Relaxed structures from a DFT study of RuCp2 adsorbed on Ge(100)-(2×1), with one H on each dimer atom

They can include metastable forms and reference structures, such as a clean host or a free molecule. Learned potentials proposed many of the starting structures, and made any amorphous part.

A slab (C10Ge56H34Ru), relaxed in r2SCAN+rVV10 with the first 32 atoms held:
101
Lattice="11.3135 0 0 0 11.3135 0 0 0 32" pbc="T T F"
H 3.677 0.849 5.007
H 9.331 0.846 5
H 4.808 1.98 5.007
H 10.467 1.982 5
H 0.846 3.674 5
H 6.505 3.677 5.007
H 1.982 4.811 5
H 7.637 4.808 5.007
H 3.674 6.503 5
H 9.334 6.505 5.007
H 4.811 7.639 5
H 10.465 7.637 5.007
H 0.849 9.334 5.007
H 6.503 9.331 5
H 1.98 10.465 5.007
H 7.639 10.467 5
Ge 2.828 0 5.937
Ge 8.485 0 5.937
Ge 0 2.828 5.937
Ge 5.657 2.828 5.937
Ge 2.828 5.657 5.937
Ge 8.485 5.657 5.937
Ge 0 8.485 5.937
Ge 5.657 8.485 5.937
Ge 1.414 1.414 7.352
Ge 7.071 1.414 7.352
Ge 4.243 4.243 7.352
Ge 9.899 4.243 7.352
Ge 1.414 7.071 7.352
Ge 7.071 7.071 7.352
Ge 4.243 9.899 7.352
Ge 9.899 9.899 7.352
Ge 11.291 0.022 8.758
Ge 8.507 2.806 8.758
Ge 2.806 2.851 8.758
Ge 0.024 5.634 8.758
Ge 5.634 5.679 8.758
Ge 2.851 8.462 8.757
Ge 8.463 8.507 8.759
Ge 5.679 11.292 8.758
Ge 4.242 1.416 10.084
Ge 7.07 4.242 10.083
Ge 9.902 7.071 10.083
Ge 1.414 9.898 10.082
Ge 9.898 1.414 10.254
Ge 1.415 4.243 10.256
Ge 4.242 7.071 10.255
Ge 7.071 9.9 10.254
Ge 5.657 2.829 11.447
Ge 8.486 5.656 11.441
Ge 0.001 8.486 11.446
Ge 2.828 11.312 11.441
Ge 8.485 0 11.715
Ge 0 2.828 11.713
Ge 2.83 5.658 11.718
Ge 5.657 8.486 11.713
Ge 1.499 1.332 12.999
Ge 6.987 1.497 13.003
Ge 4.326 4.16 13.007
Ge 9.817 4.326 13
Ge 7.155 6.989 12.998
Ge 1.331 7.155 13.006
Ge 9.983 9.817 13.003
Ge 4.159 9.983 13
Ge 5.123 0.533 14.261
Ge 3.357 2.297 14.262
Ge 7.954 3.359 14.261
Ge 6.192 5.129 14.262
Ge 10.782 6.185 14.261
Ge 9.018 7.951 14.259
Ge 2.299 9.02 14.263
Ge 0.531 10.784 14.261
H 5.5 0.154 15.704
H 2.965 2.685 15.697
H 8.328 2.975 15.703
H 2.703 5.548 15.725
H 5.823 5.517 15.704
H 11.167 5.793 15.696
H 8.639 8.326 15.704
H 2.686 8.651 15.705
H 0.146 11.16 15.703
H 0.107 2.914 15.769
C 0.126 2.947 16.849
C 2.695 5.544 16.806
H 4.248 4.013 17.32
H 9.889 4.49 17.338
H 1.15 7.088 17.309
H 1.672 1.413 17.377
C 3.514 4.731 17.65
C 1.873 6.359 17.643
C 0.954 2.152 17.7
C 10.628 3.782 17.679
Ru 1.416 4.26 18.022
C 10.958 3.504 19.04
C 3.196 5.043 19.007
C 2.182 6.049 19.003
C 0.658 2.497 19.053
H 1.115 2.068 19.931
H 10.516 3.971 19.907
H 3.646 4.599 19.881
H 1.73 6.499 19.873

A slab (C10Ge56H34Ru), relaxed in r2SCAN+rVV10 with the first 32 atoms held:
101
Lattice="11.3135 0 0 0 11.3135 0 0 0 32" pbc="T T F"
H 3.677 0.849 5.007
H 9.331 0.846 5
H 4.808 1.98 5.007
H 10.467 1.982 5
H 0.846 3.674 5
H 6.505 3.677 5.007
H 1.982 4.811 5
H 7.637 4.808 5.007
H 3.674 6.503 5
H 9.334 6.505 5.007
H 4.811 7.639 5
H 10.465 7.637 5.007
H 0.849 9.334 5.007
H 6.503 9.331 5
H 1.98 10.465 5.007
H 7.639 10.467 5
Ge 2.828 0 5.937
Ge 8.485 0 5.937
Ge 0 2.828 5.937
Ge 5.657 2.828 5.937
Ge 2.828 5.657 5.937
Ge 8.485 5.657 5.937
Ge 0 8.485 5.937
Ge 5.657 8.485 5.937
Ge 1.414 1.414 7.352
Ge 7.071 1.414 7.352
Ge 4.243 4.243 7.352
Ge 9.899 4.243 7.352
Ge 1.414 7.071 7.352
Ge 7.071 7.071 7.352
Ge 4.243 9.899 7.352
Ge 9.899 9.899 7.352
Ge 11.292 0.023 8.759
Ge 8.509 2.807 8.757
Ge 2.805 2.85 8.758
Ge 0.022 5.633 8.757
Ge 5.635 5.68 8.758
Ge 2.851 8.464 8.757
Ge 8.462 8.507 8.758
Ge 5.678 11.291 8.757
Ge 4.242 1.414 10.083
Ge 7.074 4.244 10.082
Ge 9.898 7.067 10.081
Ge 1.415 9.9 10.083
Ge 9.902 1.417 10.255
Ge 1.411 4.24 10.255
Ge 4.242 7.072 10.253
Ge 7.069 9.901 10.253
Ge 2.83 -0.001 11.448
Ge 5.659 2.83 11.439
Ge 8.487 5.655 11.448
Ge -0.001 8.481 11.438
Ge 8.485 0.003 11.709
Ge 0 2.828 11.723
Ge 2.826 5.657 11.709
Ge 5.655 8.487 11.713
Ge 1.502 1.328 13.01
Ge 6.992 1.502 12.998
Ge 4.324 4.161 12.991
Ge 9.816 4.326 13.015
Ge 7.152 6.991 13
Ge 1.327 7.15 12.998
Ge 9.982 9.816 12.988
Ge 4.16 9.982 13.008
Ge 5.132 0.537 14.258
Ge 3.367 2.306 14.263
Ge 7.944 3.366 14.266
Ge 6.181 5.13 14.254
Ge 10.778 6.196 14.267
Ge 9.014 7.961 14.255
Ge 2.291 9.011 14.257
Ge 0.523 10.775 14.258
H 0.292 2.554 15.541
H 5.515 0.165 15.702
H 3.002 2.685 15.707
H 8.3 2.998 15.715
H 5.798 5.505 15.697
H 11.149 5.834 15.713
H 8.639 8.346 15.697
H 2.663 8.629 15.702
H 0.143 11.141 15.7
H 2.839 0.018 16.464
C 0.085 2.693 16.592
H 9.763 1.213 16.987
H 1.519 4.311 17.177
C 10.422 1.984 17.357
C 2.587 0.184 17.501
C 0.735 3.625 17.458
H 0.955 10.01 17.867
H 4.002 1.811 18.104
Ru 1.083 1.605 18.199
C 1.591 10.796 18.244
C 3.206 1.133 18.37
C 10.466 2.481 18.695
C 0.157 3.495 18.758
H 9.847 2.149 19.515
H 0.431 4.064 19.632
C 1.593 11.311 19.577
C 2.591 1.017 19.655
H 0.955 10.985 20.383
H 2.839 1.596 20.53

A slab (C10Ge56H34Ru), relaxed in r2SCAN+rVV10 with the first 32 atoms held:
101
Lattice="11.3135 0 0 0 11.3135 0 0 0 32" pbc="T T F"
H 3.677 0.849 5.007
H 9.331 0.846 5
H 4.808 1.98 5.007
H 10.467 1.982 5
H 0.846 3.674 5
H 6.505 3.677 5.007
H 1.982 4.811 5
H 7.637 4.808 5.007
H 3.674 6.503 5
H 9.334 6.505 5.007
H 4.811 7.639 5
H 10.465 7.637 5.007
H 0.849 9.334 5.007
H 6.503 9.331 5
H 1.98 10.465 5.007
H 7.639 10.467 5
Ge 2.828 0 5.937
Ge 8.485 0 5.937
Ge 0 2.828 5.937
Ge 5.657 2.828 5.937
Ge 2.828 5.657 5.937
Ge 8.485 5.657 5.937
Ge 0 8.485 5.937
Ge 5.657 8.485 5.937
Ge 1.414 1.414 7.352
Ge 7.071 1.414 7.352
Ge 4.243 4.243 7.352
Ge 9.899 4.243 7.352
Ge 1.414 7.071 7.352
Ge 7.071 7.071 7.352
Ge 4.243 9.899 7.352
Ge 9.899 9.899 7.352
Ge 11.291 0.022 8.758
Ge 8.506 2.808 8.758
Ge 2.805 2.852 8.757
Ge 0.022 5.635 8.758
Ge 5.633 5.68 8.758
Ge 2.85 8.463 8.758
Ge 8.462 8.508 8.758
Ge 5.678 11.292 8.758
Ge 4.242 1.416 10.081
Ge 7.069 4.245 10.084
Ge 9.898 7.071 10.082
Ge 1.414 9.899 10.084
Ge 9.899 1.415 10.254
Ge 1.413 4.243 10.254
Ge 4.242 7.072 10.256
Ge 7.07 9.9 10.254
Ge 2.829 0.003 11.443
Ge 5.654 2.83 11.444
Ge 8.484 5.659 11.444
Ge 11.311 8.485 11.444
Ge 8.484 0.001 11.713
Ge 11.312 2.83 11.713
Ge 2.826 5.657 11.715
Ge 5.656 8.487 11.715
Ge 1.496 1.333 13
Ge 6.987 1.499 13
Ge 4.324 4.161 13.004
Ge 9.814 4.327 13
Ge 7.152 6.989 13.004
Ge 1.329 7.156 13.002
Ge 9.981 9.818 13.001
Ge 4.158 9.985 13.002
Ge 5.126 0.535 14.261
Ge 3.357 2.297 14.262
Ge 7.95 3.363 14.259
Ge 6.185 5.128 14.263
Ge 10.779 6.187 14.262
Ge 9.016 7.957 14.262
Ge 2.296 9.018 14.258
Ge 0.532 10.782 14.257
H 5.514 0.164 15.703
H 2.971 2.67 15.704
H 8.328 2.985 15.703
H 5.796 5.517 15.699
H 2.911 5.79 15.727
H 11.149 5.799 15.703
H 8.642 8.341 15.705
H 5.546 8.389 15.741
H 2.688 8.629 15.692
H 0.154 11.16 15.701
C 2.912 5.815 16.807
C 5.512 8.386 16.821
H 4.443 4.272 17.349
H 1.366 7.366 17.283
H 3.968 9.943 17.285
H 7.039 6.843 17.374
C 2.094 6.65 17.63
C 4.676 9.209 17.638
C 3.723 5.011 17.665
C 6.302 7.567 17.685
Ru 4.192 7.114 18.008
C 3.408 5.349 19.016
C 2.401 6.362 18.994
C 5.954 7.883 19.034
C 4.949 8.898 19.004
H 3.851 4.914 19.898
H 1.949 6.827 19.856
H 6.378 7.435 19.919
H 4.48 9.352 19.863

A slab (C10Ge56H34Ru), relaxed in r2SCAN+rVV10 with the first 32 atoms held:
101
Lattice="11.3135 0 0 0 11.3135 0 0 0 32" pbc="T T F"
H 3.677 0.849 5.007
H 9.331 0.846 5
H 4.808 1.98 5.007
H 10.467 1.982 5
H 0.846 3.674 5
H 6.505 3.677 5.007
H 1.982 4.811 5
H 7.637 4.808 5.007
H 3.674 6.503 5
H 9.334 6.505 5.007
H 4.811 7.639 5
H 10.465 7.637 5.007
H 0.849 9.334 5.007
H 6.503 9.331 5
H 1.98 10.465 5.007
H 7.639 10.467 5
Ge 2.828 0 5.937
Ge 8.485 0 5.937
Ge 0 2.828 5.937
Ge 5.657 2.828 5.937
Ge 2.828 5.657 5.937
Ge 8.485 5.657 5.937
Ge 0 8.485 5.937
Ge 5.657 8.485 5.937
Ge 1.414 1.414 7.352
Ge 7.071 1.414 7.352
Ge 4.243 4.243 7.352
Ge 9.899 4.243 7.352
Ge 1.414 7.071 7.352
Ge 7.071 7.071 7.352
Ge 4.243 9.899 7.352
Ge 9.899 9.899 7.352
Ge 11.292 0.02 8.757
Ge 8.508 2.806 8.754
Ge 2.807 2.854 8.756
Ge 0.022 5.638 8.759
Ge 5.633 5.681 8.76
Ge 2.853 8.461 8.76
Ge 8.461 8.505 8.757
Ge 5.676 11.29 8.759
Ge 4.242 1.42 10.083
Ge 7.073 4.242 10.079
Ge 9.894 7.07 10.086
Ge 1.414 9.896 10.084
Ge 9.899 1.414 10.247
Ge 1.43 4.258 10.253
Ge 4.242 7.07 10.264
Ge 7.056 9.882 10.253
Ge 2.828 0.002 11.441
Ge 5.658 2.836 11.443
Ge 8.477 5.655 11.448
Ge 11.312 8.481 11.446
Ge 0.011 2.841 11.686
Ge 2.848 5.656 11.743
Ge 5.659 8.461 11.742
Ge 8.474 11.3 11.685
Ge 1.494 1.353 12.979
Ge 6.989 1.48 12.97
Ge 4.388 4.181 13.04
Ge 9.834 4.324 12.977
Ge 7.134 6.925 13.046
Ge 1.333 7.167 13.023
Ge 9.958 9.816 12.981
Ge 4.141 9.977 13.012
Ge 5.123 0.532 14.246
Ge 3.363 2.308 14.241
Ge 8 3.31 14.221
Ge 0.481 10.831 14.221
Ge 10.773 6.19 14.259
Ge 9.001 7.953 14.252
Ge 2.233 9.08 14.27
Ge 6.234 5.083 14.46
H 4.935 7.505 14.905
H 3.116 5.517 15.201
H 8.486 2.793 15.59
H 5.509 0.167 15.696
H 2.979 2.659 15.696
H 11.137 5.796 15.706
H 8.653 8.344 15.702
H 0.104 11.21 15.665
C 4.501 7.149 15.828
H 2.517 8.805 15.75
C 3.517 6.128 15.999
H 6.857 6.481 16.275
H 5.777 2.668 16.702
Ru 5.623 5.633 16.789
C 4.695 7.693 17.131
H 8.011 4.09 17.224
C 2.825 6.382 17.263
C 5.86 3.493 17.395
H 5.362 8.514 17.352
H 1.958 5.837 17.607
C 7.046 4.231 17.682
C 3.53 7.322 17.942
H 3.81 3.599 18.286
C 4.827 3.961 18.27
C 6.711 5.22 18.654
H 3.336 7.686 18.941
C 5.345 5.009 19.039
H 7.389 5.94 19.084
H 4.794 5.605 19.749
